Relaxed structures: P4/nmm LaSF(001) on Fd-3m Si(100)

1 cell of LaSF(001) on 1 of Si(100), with [010] along [011]; the film is strained by −4.9% and −4.9% in the plane and +5.4% along its normal. The learned potential PET-MAD placed the film on the substrate, for up to three pairs of terminations. DFT then relaxed up to 6 Å on each side of the interface, with the rest of the substrate held and the rest of the film rigid, and the same atoms of each slab alone.

The interface (6 F, 2 H, 6 La, 6 S and 17 Si atoms), relaxed in r2SCAN+rVV10:
37
Lattice="3.8403 0 0 0 3.8403 0 0 0 60.48" pbc="T T F"
H 1.923 1.659 7.803
H 1.915 3.691 8.953
Si 1.92 2.223 9.177
Si 3.839 1.895 10.468
Si 0 3.818 11.824
Si 1.92 0.002 13.181
Si 1.92 1.92 14.535
Si 0 1.92 15.893
Si 0 0 17.251
Si 1.92 0 18.608
Si 1.92 1.92 19.966
Si 0 1.92 21.324
Si 0 0 22.682
Si 1.92 0 24.039
Si 1.92 1.92 25.397
Si 0.005 1.911 26.765
Si 3.831 3.831 28.131
Si 1.911 3.793 29.518
Si 2.518 1.872 30.765
S 1.403 2.442 32.682
La 3.339 0.569 33.641
F 1.438 0.524 35.294
F 3.368 2.455 35.315
La 1.445 2.449 36.992
S 3.366 0.528 37.918
S 1.445 2.45 40.03
La 3.364 0.529 40.965
F 1.445 0.528 42.627
F 3.366 2.45 42.63
La 1.445 2.448 44.294
S 3.366 0.528 45.226
S 1.445 2.45 47.338
La 3.365 0.528 48.27
F 1.448 0.527 49.945
F 3.368 2.448 49.947
La 1.445 2.447 51.631
S 3.367 0.531 52.643

The strained slab of P4/nmm LaSF(001) alone (6 F, 6 La and 6 S atoms), relaxed in r2SCAN+rVV10:
18
Lattice="3.8403 0 0 0 3.8403 0 0 0 33.6" pbc="T T F"
S 1.472 2.427 6.796
La 3.392 0.506 7.815
F 1.473 0.506 9.482
F 3.393 2.427 9.483
La 1.473 2.426 11.15
S 3.393 0.506 12.09
S 1.472 2.427 14.202
La 3.391 0.507 15.137
F 1.472 0.506 16.799
F 3.393 2.428 16.802
La 1.472 2.425 18.466
S 3.393 0.506 19.398
S 1.472 2.427 21.51
La 3.392 0.505 22.442
F 1.475 0.504 24.117
F 3.395 2.426 24.119
La 1.472 2.425 25.803
S 3.394 0.509 26.815
